Relaxed structures: amorphous SiO2/HfO2 with an oxide layer of 75% Ti and 25% U

Each slab has the added oxide between SiO2 below and HfO2 above. Learned potentials melted, quenched and relaxed it. DFT then relaxed only its middle, for up to 12 steps.

A slab (Hf24O114Si24Ti6U2), relaxed in r2SCAN:
170
Lattice="10.5 0 0 0 10.5 0 0 0 30" pbc="T T F"
O 2.502 4.258 5.42
O 5.231 5.897 5.642
O 10.445 3.09 5.838
Si 3.899 4.96 6.069
O 7.493 2.953 6.263
O 7.966 6.501 6.298
Si 1.437 3.488 6.433
O 4.702 3.563 6.397
Si 9.06 3.06 6.778
Si 6.396 6.218 6.786
O 0.376 6.528 6.811
O 3.147 6.063 7.042
O 2.119 2.193 7.097
Si 6.14 3.351 7.146
Si 9.309 6.097 7.181
O 9.16 4.525 7.423
O 5.918 7.503 7.641
O 6.425 4.864 7.723
Si 1.668 5.991 7.732
O 9.197 1.808 7.812
O 1.319 4.409 7.793
O 5.834 2.175 8.216
O 5.696 10.062 8.38
O 3.481 0.656 8.461
Si 2.323 1.757 8.649
O 9.209 6.753 8.63
Si 6.169 8.598 8.801
Si 5.029 0.92 8.88
O 7.749 8.847 8.992
O 0.892 1.212 9.171
O 1.892 6.64 9.212
Si 9.854 1.72 9.294
O 2.891 2.804 9.702
Si 8.853 7.875 9.711
O 9.902 3.234 10.042
O 5.382 7.92 10.072
O 9.002 0.75 10.225
O 10.039 8.845 10.255
O 5.115 0.975 10.509
Si 2.165 6.219 10.716
O 3.133 4.967 10.973
O 8.316 7.074 11.037
O 0.671 5.636 11.056
Si 9.593 10.107 11.216
Si 10.414 4.167 11.293
Ti 2.761 3.313 11.416
O 3.109 7.365 11.432
Si 4.782 7.372 11.496
O 0.328 0.267 12.011
Si 4.544 1.269 11.985
O 5.315 5.916 12.05
O 2.977 0.777 12.141
O 1.045 3.283 12.063
O 8.323 9.636 12.106
O 4.35 2.883 12.22
O 9.17 4.767 12.168
Si 8.94 6.364 12.406
O 5.437 8.446 12.549
Si 1.657 0.146 12.953
O 10.094 7.282 13.034
Ti 7.21 8.477 12.98
O 5.666 0.843 13.074
O 1.879 9.1 13.217
O 6.939 3.26 13.278
O 7.601 6.606 13.355
U 5.863 4.882 13.885
Si 6.283 1.948 14.1
Hf 1.222 7.521 14.218
O 1.273 5.534 14.325
O 1.436 0.947 14.358
O 7.354 9.195 14.567
O 4.645 6.005 14.71
O 5.163 2.812 14.856
O 7.273 1.245 15.134
O 9.59 0.207 15.183
O 2.561 3.548 15.27
O 0.019 3.187 15.422
Si 1.193 4.368 15.437
O 3.119 8.252 15.45
Si 8.008 10.342 15.493
O 7.029 4.908 15.584
O 3.807 0.604 15.737
O 0.347 7.911 15.864
U 0.454 1.27 16.212
Si 3.272 9.697 16.267
Hf 3.791 2.564 16.432
O 6.277 7.226 16.38
O 8.828 6.472 16.63
Ti 4.49 7.293 16.596
Si 7.298 6.038 16.767
O 1.015 5.118 16.906
O 1.764 10.001 16.897
O 4.732 4.199 16.986
O 7.979 9.85 16.968
O 1.635 2.259 17.336
Ti 0.038 6.848 17.281
O 4.46 9.124 17.264
O 4.16 6.733 18.186
O 10.205 0.384 18.313
O 6.981 5.541 18.323
O 1.634 7.371 18.388
O 3.883 2.225 18.502
O 9.825 8.244 18.614
O 9.781 3.076 18.726
O 6.349 0.24 18.778
O 9.866 5.556 18.791
O 6.758 3.129 18.906
Hf 4.88 4.138 18.932
O 6.518 8.291 18.893
Hf 1.185 9.441 18.924
Hf 8.126 9.53 18.895
Hf 1.024 4.308 19.003
O 2.936 4.761 19.103
Ti 4.966 9.524 19.242
O 3.136 10.044 19.157
Ti 8.299 4.216 19.312
Hf 2.982 6.622 20.046
Hf 3.14 1.367 20.246
Hf 10.07 1.602 20.162
O 8.358 0.476 20.297
Hf 6.525 1.617 20.265
Hf 6.527 6.83 20.257
Hf 10.019 6.939 20.311
O 1.209 0.419 20.381
O 4.94 5.628 20.382
O 1.303 2.907 20.503
O 1.169 5.665 20.535
O 8.194 5.591 20.576
O 4.683 8.164 20.602
O 4.868 0.349 20.673
O 4.79 2.89 20.711
O 1.207 8.244 20.679
O 8.314 8.199 20.692
O 8.346 2.968 20.754
O 3.028 1.795 22.346
O 6.53 1.798 22.344
O 10.031 1.795 22.345
O 3.03 7.046 22.348
O 6.533 7.047 22.347
O 10.032 7.046 22.347
O 3.035 4.322 22.541
O 6.536 4.324 22.539
O 10.037 4.323 22.542
O 3.034 9.571 22.541
O 6.535 9.572 22.539
O 10.035 9.571 22.541
Hf 1.285 3.207 22.831
Hf 4.785 3.208 22.829
Hf 8.285 3.209 22.829
Hf 1.284 8.458 22.833
Hf 4.784 8.459 22.831
Hf 8.284 8.459 22.831
Hf 3.035 0.544 23.93
Hf 6.536 0.545 23.928
Hf 10.035 0.544 23.929
Hf 3.037 5.792 23.932
Hf 6.537 5.793 23.931
Hf 10.037 5.794 23.932
O 1.281 1.837 24.304
O 4.782 1.838 24.3
O 8.282 1.838 24.301
O 1.282 7.087 24.307
O 4.783 7.088 24.303
O 8.285 7.088 24.305
O 1.288 4.645 24.356
O 4.788 4.647 24.355
O 8.286 4.647 24.355
O 1.286 9.896 24.355
O 4.787 9.897 24.354
O 8.285 9.897 24.355

A slab (Hf24O114Si24Ti6U2), relaxed in r2SCAN:
170
Lattice="10.5 0 0 0 10.5 0 0 0 29" pbc="T T F"
O 4.016 4.548 5.211
O 1.372 5.433 5.33
O 9.2 5.596 5.282
O 5.059 8.904 5.291
O 6.581 5.103 5.417
O 3.246 7.139 5.39
O 7.426 7.683 5.456
O 7.062 10.428 5.529
O 5.934 2.507 5.574
O 8.515 2.015 5.678
O 2.529 9.743 5.669
Si 2.9 5.617 5.798
O 0.161 3.307 5.85
Si 5.436 4.038 5.882
Si 7.759 6.128 5.865
O 0.315 0.647 5.98
Si 0.003 4.905 6.003
Si 3.629 8.592 5.962
Si 6.535 8.962 5.957
Si 7.073 1.446 6.108
Si 9.963 1.967 6.38
Si 1.467 10.311 6.753
O 2.956 5.472 7.423
O 5.168 4.098 7.497
O 7.894 6.068 7.476
O 0.84 8.974 7.472
O 10.377 5.223 7.602
O 3.792 8.636 7.598
O 6.391 8.9 7.596
O 7.075 1.338 7.726
O 2.117 0.875 7.827
O 9.82 1.981 8
O 5.305 6.587 7.957
Si 4.356 5.309 8.221
O 4.625 1.343 8.306
Si 5.158 8.145 8.339
Si 9.157 5.873 8.455
O 9.796 7.398 8.891
Si 3.19 1.133 8.98
Si 6.066 1.528 8.995
Si 0.369 8.604 8.97
Si 9.904 1.149 9.4
O 10.259 10.066 9.44
O 2.813 2.496 9.774
O 6.142 2.939 9.802
O 4.346 4.939 9.799
O 1.728 8.226 9.844
O 4.635 8.275 9.849
O 8.86 5.196 9.878
O 3.111 10.421 10.037
O 5.951 0.351 10.119
O 8.467 1.262 10.163
O 0.364 1.998 10.384
Si 3.163 8.835 10.351
Si 5.388 4.065 10.706
Si 1.718 2.621 10.961
O 6.484 4.991 11.438
O 1.588 4.164 11.467
Si 5.904 0.27 11.73
Si 8.342 1.68 11.715
O 8.617 3.273 11.815
O 4.538 3.332 11.927
O 3.425 8.597 11.926
U 8.524 5.193 12.021
O 6.589 9.37 12.118
O 6.83 1.501 12.244
O 8.683 6.962 12.244
O 2.188 1.796 12.284
O 4.493 0.543 12.56
O 9.344 0.875 12.679
Si 1.394 4.666 13.013
Ti 3.721 2.314 13.118
O 10.298 4.708 13.256
O 1.839 6.23 13.255
Ti 3.489 9.431 13.508
O 1.622 9.257 13.557
O 6.159 6.915 13.656
Ti 6.746 8.702 13.809
O 2.467 3.805 13.967
Si 9.021 0.825 14.282
O 5.273 9.357 14.484
O 8.027 10.039 14.565
O 8.177 2.147 14.652
Si 1.94 6.904 14.699
O 3.254 7.914 14.81
O 4.599 2.503 14.858
O 7.116 4.619 14.855
O 2.96 0.174 14.976
O 10.463 0.495 14.985
Ti 6.646 6.322 15.241
Ti 1.235 9.749 15.259
O 0.727 7.675 15.468
O 7.631 7.838 15.517
Hf 6.59 2.849 15.657
O 2.516 5.875 15.841
Hf 3.335 3.961 16.015
O 5.213 6.528 16.411
O 2.481 2.212 16.506
Hf 3.982 0.736 16.594
O 6.002 0.87 16.553
Ti 3.824 7.593 16.628
O 8.717 0.826 16.666
U 7.664 9.773 16.887
O 5.103 3.861 16.985
O 1.701 9.347 17.081
O 4.21 9.286 17.246
O 7.391 3.16 17.461
O 9.734 6.136 17.529
Hf 0.644 7.468 17.687
O 9.573 8.869 17.661
O 6.59 8.499 17.809
O 2.567 4.231 17.863
O 10.25 3.423 17.998
O 2.819 7.237 18.174
Hf 8.785 2.08 18.415
Hf 1.579 2.36 18.389
O 3.1 0.797 18.542
O 8.002 0.25 18.921
O 0.088 1.01 18.917
Hf 6.116 4.198 18.935
Hf 9.679 5.041 19.144
O 7.571 5.748 19.104
Hf 2.995 9.334 19.057
O 4.948 5.904 19.21
O 0.949 6.063 19.373
Hf 2.899 5.232 19.508
Hf 6.425 7.379 19.513
Hf 9.71 9.747 19.491
O 1.067 8.771 19.662
O 8.145 3.337 19.841
O 4.545 3.464 19.854
O 4.651 8.528 19.884
O 1.462 3.497 19.962
O 8.2 8.345 19.973
O 2.886 4.674 21.519
O 6.388 4.675 21.519
O 9.886 4.674 21.518
O 2.885 9.926 21.531
O 6.388 9.925 21.529
O 9.884 9.926 21.534
O 2.886 2.145 21.718
O 6.384 2.146 21.719
O 9.885 2.147 21.72
O 2.886 7.4 21.723
O 6.385 7.399 21.722
O 9.886 7.399 21.724
Hf 1.136 3.26 22
Hf 4.635 3.259 22.003
Hf 8.134 3.261 22.001
Hf 1.136 8.513 22.016
Hf 4.636 8.512 22.013
Hf 8.136 8.513 22.014
Hf 2.885 0.676 23.113
Hf 6.385 0.674 23.112
Hf 9.884 0.678 23.114
Hf 2.885 5.921 23.105
Hf 6.385 5.922 23.105
Hf 9.885 5.92 23.105
O 1.136 1.822 23.53
O 4.634 1.82 23.533
O 8.133 1.822 23.531
O 1.135 4.626 23.475
O 4.637 4.625 23.476
O 8.138 4.627 23.475
O 1.136 7.066 23.534
O 4.634 7.066 23.535
O 8.133 7.066 23.534
O 1.137 9.88 23.49
O 4.64 9.878 23.487
O 8.133 9.879 23.49

A slab (Hf24O114Si24Ti6U2), relaxed in r2SCAN:
170
Lattice="10.5 0 0 0 10.5 0 0 0 29" pbc="T T F"
O 6.726 3.791 5.034
O 4.233 2.712 5.103
O 1.91 1.123 5.493
O 9.252 4.657 5.53
Si 5.255 3.833 5.719
O 4.84 5.424 5.697
O 0.233 6.815 5.847
O 0.331 9.541 5.868
Si 3.357 1.663 6.02
Si 7.985 3.82 6.061
O 4.16 0.255 6.247
O 8.543 8.26 6.322
O 8.288 2.269 6.38
Si 10.364 5.351 6.485
Si 10.164 8.204 6.482
Si 1.011 0.326 6.594
O 1.026 4.237 6.628
O 6.202 9.382 6.721
O 4.175 7.852 6.853
Si 4.406 6.244 7.063
Si 4.647 9.438 7.101
O 10.489 1.35 7.3
O 2.946 2.609 7.301
O 5.408 3.419 7.315
Si 7.622 9.087 7.375
O 7.623 4.59 7.452
O 3.037 5.492 7.454
Si 8.918 1.454 7.618
Si 2.288 4.052 7.629
O 8.337 10.475 7.712
O 1.908 10.267 7.819
O 9.9 5.67 8.017
O 10.433 8.205 8.096
Si 6.268 4.406 8.305
O 5.475 5.844 8.272
O 4.267 9.809 8.642
O 7.386 8.302 8.76
O 8.599 2.178 9.016
Si 10.288 6.881 9.023
Si 2.754 10.046 9.145
O 1.827 3.902 9.203
O 6.411 3.958 9.845
O 1.054 6.285 9.83
O 2.485 0.922 9.909
O 9.376 7.461 10.199
O 2.327 8.861 10.177
O 9.872 4.242 10.29
Si 0.942 4.736 10.277
Si 7.863 8.026 10.298
Si 9.252 2.737 10.38
O 0.035 1.85 10.746
Si 1.471 1.265 11.106
O 7.225 6.795 11.138
O 7.7 9.33 11.264
O 8.031 2.629 11.426
Si 6.653 3.509 11.413
O 1.433 4.647 11.819
Si 2.059 9.135 11.761
O 2.434 2.3 11.861
O 5.36 2.631 11.899
O 1.072 10.416 11.92
O 3.428 9.672 12.435
O 6.927 4.683 12.49
O 1.456 7.848 12.481
Ti 7.814 6.275 12.825
Ti 3.822 2.755 12.872
Ti 7.144 9.353 13.031
O 9.603 6.914 13.207
Si 1.002 4.364 13.349
O 4.102 4.464 13.445
O 5.642 10.262 13.419
O 9.96 3.972 13.525
O 6.958 7.656 13.623
Si 0.59 7.262 13.713
Si 4.087 10.309 13.764
O 4.161 7.012 13.897
O 1.919 3.256 14.102
O 1.35 5.808 14.129
O 3.693 1.376 14.161
O 8.196 10.213 14.197
O 8.061 5.374 14.836
O 7.998 2.245 14.899
U 3.742 5.694 15.01
O 0.866 8.207 15.028
O 3.554 9.514 15.048
Ti 9.03 3.681 15.113
Si 7.883 0.7 15.451
Hf 2.114 2.279 15.907
O 5.632 4.65 15.969
O 0.147 3.228 16.091
Ti 2.201 8.967 16.102
O 1.469 0.366 16.212
O 6.452 0.491 16.201
O 3.119 4.152 16.239
O 3.09 7.287 16.344
O 9.136 0.451 16.436
O 5.885 7.202 16.386
Ti 7.303 5.593 16.47
O 8.477 4.154 16.962
O 3.852 1.922 17.148
Hf 4.768 3.845 17.659
O 8.446 6.64 17.733
O 3.693 9.389 17.718
Hf 10.491 0.394 17.789
Hf 5.26 0.527 17.796
O 1.151 8.95 17.906
O 1.337 2.255 17.969
U 4.893 7.452 18.003
Hf 10.277 3.729 18.141
O 3.72 5.705 18.081
O 6.146 2.361 18.205
O 6.189 5.455 18.209
O 0.712 5.649 18.192
O 6.2 9.178 18.186
Hf 10.172 7.491 18.567
O 9.288 9.422 18.643
O 9.365 1.884 18.708
O 3.623 3.75 19.428
Hf 2.293 5.585 19.538
Hf 2.518 9.337 19.506
O 3.781 0.53 19.604
Hf 2.525 2.119 19.631
Hf 7.606 2.423 19.616
O 8.902 4.185 19.566
Hf 7.625 5.728 19.633
O 3.681 7.599 19.638
Hf 7.603 9.07 19.641
O 1.155 0.383 19.931
O 6.81 0.476 19.974
O 1.137 3.887 20.032
O 1.181 7.433 20.041
O 6.346 7.428 20.025
O 8.932 7.356 20.098
O 6.466 3.999 20.199
O 2.327 2.202 21.715
O 7.577 2.204 21.714
O 2.324 5.692 21.716
O 7.576 5.695 21.716
O 2.323 9.193 21.712
O 7.572 9.198 21.711
O 5.049 2.195 21.915
O 10.298 2.196 21.909
O 5.047 5.692 21.916
O 10.297 5.695 21.912
O 5.044 9.191 21.909
O 10.296 9.196 21.903
Hf 0.91 0.446 22.195
Hf 6.158 0.443 22.196
Hf 0.913 3.945 22.199
Hf 6.164 3.944 22.203
Hf 0.91 7.445 22.195
Hf 6.159 7.442 22.198
Hf 3.575 2.192 23.302
Hf 8.825 2.194 23.299
Hf 3.573 5.69 23.304
Hf 8.825 5.695 23.301
Hf 3.572 9.189 23.299
Hf 8.824 9.195 23.295
O 2.276 0.446 23.669
O 4.717 0.437 23.722
O 7.528 0.448 23.668
O 9.969 0.443 23.72
O 2.28 3.945 23.677
O 4.723 3.94 23.728
O 7.531 3.948 23.678
O 9.972 3.943 23.722
O 2.276 7.442 23.671
O 4.718 7.442 23.726
O 7.528 7.449 23.67
O 9.969 7.448 23.721

A slab (Hf24O114Si24Ti6U2), relaxed in r2SCAN:
170
Lattice="10.5 0 0 0 10.5 0 0 0 30" pbc="T T F"
O 2.177 1.953 5.267
O 4.917 3.121 5.529
O 10.025 1.533 5.685
O 7.594 2.522 5.782
O 1.139 9.95 5.787
O 7.888 10.375 5.914
Si 1.027 1.058 6.046
Si 3.613 2.255 6.04
O 4.228 0.771 6.214
Si 8.544 1.323 6.33
O 7.317 7.693 6.311
Si 6.32 3.353 6.366
O 6.665 4.953 6.374
O 0.892 7.412 6.526
O 9.104 5.886 6.647
O 3.289 8.769 6.665
Si 1.653 8.799 6.835
O 0.946 4.78 6.868
Si 7.343 9.203 6.915
Si 7.544 6.204 6.954
Si 0.102 6.146 7.176
Si 4.272 9.977 7.184
O 3.107 3.1 7.34
O 5.803 9.532 7.306
O 1.308 1.248 7.651
O 6.145 2.661 7.845
Si 2.081 4.221 7.876
O 8.712 1.345 7.975
O 3.034 5.487 8.231
O 8.376 9.32 8.194
O 1.35 9.315 8.376
O 7.179 6.339 8.533
O 3.615 0.023 8.569
Si 2.012 0.276 8.762
O 10.498 6.438 8.755
Si 8.544 0.18 9.098
O 1.383 3.774 9.261
Si 5.678 2.761 9.421
O 4.48 3.795 9.564
Si 3.943 5.305 9.623
O 7.222 0.19 10.004
O 5.015 1.396 9.954
O 5.266 6.118 10.047
Si 6.886 6.409 10.101
O 9.761 0.262 10.152
O 1.94 0.978 10.191
Si 9.812 6.261 10.243
O 6.855 3.097 10.542
O 8.304 5.663 10.497
Si 1.532 4.427 10.742
Si 5.852 0.358 10.839
O 2.836 5.406 10.812
O 9.887 7.741 10.88
O 0.225 5.259 11.12
O 6.881 7.643 11.138
O 5.164 9.492 11.245
Si 1.875 1.606 11.656
O 1.702 3.199 11.742
Si 9.664 0.541 11.764
O 2.528 8.886 11.853
O 8.719 1.83 12.007
Si 7.216 2.42 12.009
O 6.245 1.114 12.228
Si 5.813 8.313 12.173
O 0.594 0.95 12.373
Si 9.767 8.123 12.445
O 9.255 9.674 12.519
O 3.181 1.347 12.579
O 4.626 7.384 12.719
O 8.671 7.183 13.184
O 0.636 7.842 13.244
O 6.904 3.289 13.323
U 2.727 8.149 13.457
O 6.661 8.909 13.471
O 4.243 9.817 13.995
Ti 3.237 0.83 14.281
O 1.837 10.165 14.591
O 2.071 5.163 14.694
Ti 7.817 7.534 14.725
O 9.735 3.337 14.81
Hf 5.98 10.066 15.05
O 4.818 1.421 15.14
Hf 6.326 2.82 15.133
O 6.176 6.954 15.106
O 1.782 2.278 15.217
O 4.636 4.153 15.309
O 3.102 7.76 15.323
O 7.348 1.042 15.409
O 10.084 0.744 15.531
Si 0.183 2.24 15.485
O 7.11 4.604 15.758
O 8.947 6.391 15.806
O 0.29 8.317 15.864
O 7.779 8.998 15.913
U 2.577 4.26 16.157
Ti 0.937 9.926 16.232
Hf 9.029 4.436 16.359
Hf 5.521 5.627 16.386
O 5.248 9.344 16.789
O 0.444 5.197 16.904
O 3.54 5.951 17.001
Ti 10.43 7.01 17.021
O 10.328 2.656 17.125
Hf 8.617 1.031 17.162
O 7.515 2.751 17.187
O 2.436 9.767 17.198
Hf 3.58 8.144 17.346
O 3.55 3.081 17.356
O 5.665 7.172 17.803
Hf 7.101 8.672 17.843
O 10.289 10.36 17.897
O 8.946 7.574 18.062
O 1.423 7.346 18.158
O 7.435 0.005 18.289
O 8.832 4.647 18.432
O 5.552 4.718 18.381
O 2.019 4.063 18.938
Hf 7.146 3.482 19.102
Hf 0.122 3.559 19.109
Ti 3.882 3.696 19.166
O 8.868 2.171 19.447
O 3.75 7.766 19.417
O 5.321 2.45 19.509
O 1.299 1.616 19.601
Ti 0.537 10.441 19.616
Hf 5.411 6.588 19.765
O 7.062 7.917 19.832
Hf 8.868 6.869 19.99
O 1.961 9.511 19.977
Hf 1.691 7.551 20.115
O 0.008 5.484 20.232
O 3.888 5.303 20.254
O 7.161 5.376 20.257
O 10.294 8.241 20.318
O 3.497 3.073 21.067
O 0.072 3.075 21.184
O 7.101 3.076 21.17
O 10.423 0.474 21.405
O 3.591 0.679 21.514
O 7.051 0.66 21.498
Hf 5.307 1.937 21.621
Hf 1.872 1.982 21.632
Hf 8.763 1.956 21.641
O 1.804 6.437 22.038
O 5.306 6.436 22.033
O 8.818 6.433 22.037
Hf 0.076 4.899 22.237
Hf 3.575 4.903 22.235
Hf 7.08 4.9 22.235
O 1.825 3.914 22.734
O 5.326 3.917 22.732
O 8.824 3.91 22.742
O 1.809 9.007 22.715
O 5.314 9.009 22.703
O 8.809 9.003 22.718
Hf 0.054 10.106 23.262
Hf 3.556 10.108 23.252
Hf 7.057 10.108 23.264
O 1.814 0.944 23.417
O 5.313 0.944 23.419
O 8.815 0.94 23.435
Hf 1.811 7.339 23.844
Hf 5.312 7.344 23.838
Hf 8.815 7.336 23.845
O 0.066 6.085 23.982
O 3.565 6.089 23.976
O 7.065 6.091 23.973
O 0.061 8.526 24.564
O 3.567 8.53 24.555
O 7.055 8.529 24.564

A slab (Hf24O114Si24Ti6U2), relaxed in r2SCAN:
170
Lattice="10.5 0 0 0 10.5 0 0 0 29" pbc="T T F"
O 7.251 0.693 5.093
O 0.292 7.362 5.124
O 4.544 0.043 5.177
O 1.915 9.595 5.249
O 9.718 9.804 5.209
O 3.735 7.748 5.318
O 0.119 4.393 5.542
O 5.562 2.706 5.567
Si 5.759 1.071 5.73
Si 0.486 8.895 5.693
Si 3.477 9.357 5.699
Si 8.717 0.44 5.825
O 9.642 1.796 5.823
O 4.323 5.068 5.823
Si 0.344 5.976 6.02
Si 3.5 6.407 6.28
Si 5.507 4.121 6.439
Si 10.071 3.192 6.536
O 1.92 6.02 6.498
O 6.832 5.11 6.57
O 9.479 6.137 6.95
O 5.866 0.78 7.326
O 8.721 3.647 7.301
O 0.529 8.757 7.328
O 3.595 9.379 7.327
O 8.28 10.356 7.296
Si 8.234 5.179 7.437
O 4.152 6.838 7.707
O 6.113 8.684 7.713
O 0.654 3.058 7.752
O 5.189 3.599 7.947
Si 6.819 10.139 7.98
Si 4.563 8.34 8.131
O 0.574 0.648 8.324
Si 0.458 9.596 8.7
Si 0.273 2.068 8.968
O 7.812 5.461 8.983
O 9.188 2.053 9.266
O 9.662 9.018 9.475
Si 5.206 3.707 9.559
O 4.266 8.653 9.618
O 6.894 10.321 9.655
O 1.621 9.334 9.83
O 3.789 3.015 9.93
O 6.597 2.943 10.009
O 1.228 2.281 10.22
O 5.099 5.141 10.333
Si 8.146 2.578 10.391
Si 8.277 5.418 10.557
O 9.297 6.649 10.651
Si 2.551 2.873 10.936
O 8.886 3.947 10.896
Si 9.44 8.222 10.867
Si 4.323 8.529 11.191
Si 7.391 10.39 11.255
O 8.127 1.337 11.422
O 5.575 7.576 11.427
Si 1.669 8.94 11.393
O 8.264 9.047 11.546
O 4.25 10.075 11.635
O 7.171 5.617 11.702
Si 5.593 5.96 11.677
O 2.884 7.884 11.667
O 1.962 4.135 11.763
O 0.278 8.243 11.833
O 3.07 1.85 12.044
O 1.827 10.135 12.471
Si 3.262 0.394 12.631
O 6.514 10.37 12.636
O 4.788 5.735 13.033
O 10.267 5.586 13.308
U 1.073 3.946 13.678
O 2.17 5.962 13.904
O 4.763 8.528 13.909
O 3.92 0.517 14.096
O 10.487 2.135 14.225
O 9.324 8.155 14.193
O 2.698 3.102 14.302
Ti 3.937 6.927 14.292
U 0.579 7.188 14.317
Ti 5.771 10.008 14.252
O 2.258 8.154 15.066
O 5.92 0.94 15.373
O 1.219 0.136 15.478
Si 10.439 1.122 15.516
O 0.644 4.602 15.488
O 9.142 0.047 15.643
Hf 4 2.168 15.629
O 4.638 6.667 15.799
O 6.914 9.04 15.765
O 5.251 3.604 15.918
Ti 8.793 8.712 15.939
O 10.394 7.472 16.227
O 7.232 6.137 16.384
O 7.801 2.442 16.483
Hf 6.913 4.195 16.713
Hf 2.427 9.641 16.739
Ti 7.228 0.789 16.855
O 10.419 2.074 16.851
O 2.646 3.059 16.944
O 3.593 0.768 17.044
Hf 6.088 7.518 17.215
Hf 0.873 3.966 17.459
O 4.227 8.628 17.524
O 8.577 8.103 17.727
O 9.499 4.986 17.853
O 5.957 0.514 18.021
O 1.61 5.748 18.042
O 1.608 8.224 18.071
O 1.421 0.222 18.21
O 8.674 0.25 18.208
O 5.044 6.069 18.238
Hf 10.338 6.91 18.372
Ti 2.885 1.911 18.595
O 6.779 3.918 18.615
Hf 3.241 6.954 18.655
Ti 10.134 1.451 18.771
O 1.235 2.712 19.035
O 6.493 8.434 19.111
O 4.161 2.976 19.205
O 9.142 2.697 19.48
Hf 5.084 9.869 19.613
Hf 8.536 4.564 19.748
O 10.194 8.443 19.749
Hf 8.302 9.416 19.669
Hf 5.14 4.646 19.767
Hf 1.499 9.493 19.831
O 3.299 0.526 20.017
O 3.337 8.469 19.976
O 10.025 5.876 20.134
O 3.468 5.729 20.203
O 6.818 0.179 20.323
O 10.374 0.398 20.256
O 6.881 5.651 20.313
O 1.565 4.486 21.878
O 5.065 4.484 21.876
O 8.562 4.487 21.879
O 1.567 9.737 21.875
O 5.064 9.733 21.877
O 8.562 9.736 21.874
O 1.565 1.763 22.071
O 5.064 1.76 22.071
O 8.564 1.762 22.07
O 1.563 7.011 22.069
O 5.064 7.008 22.071
O 8.563 7.011 22.07
Hf 3.313 0.646 22.362
Hf 6.813 0.646 22.361
Hf 10.314 0.648 22.358
Hf 3.313 5.895 22.359
Hf 6.813 5.895 22.362
Hf 10.313 5.897 22.362
Hf 1.565 3.231 23.462
Hf 5.065 3.23 23.46
Hf 8.564 3.231 23.461
Hf 1.565 8.482 23.458
Hf 5.064 8.479 23.46
Hf 8.564 8.482 23.457
O 3.315 4.522 23.832
O 6.812 4.522 23.834
O 10.314 4.525 23.834
O 3.313 9.772 23.834
O 6.814 9.772 23.833
O 10.313 9.774 23.827
O 3.314 2.081 23.888
O 6.815 2.081 23.887
O 10.314 2.083 23.886
O 3.313 7.331 23.884
O 6.814 7.331 23.887
O 10.314 7.334 23.886
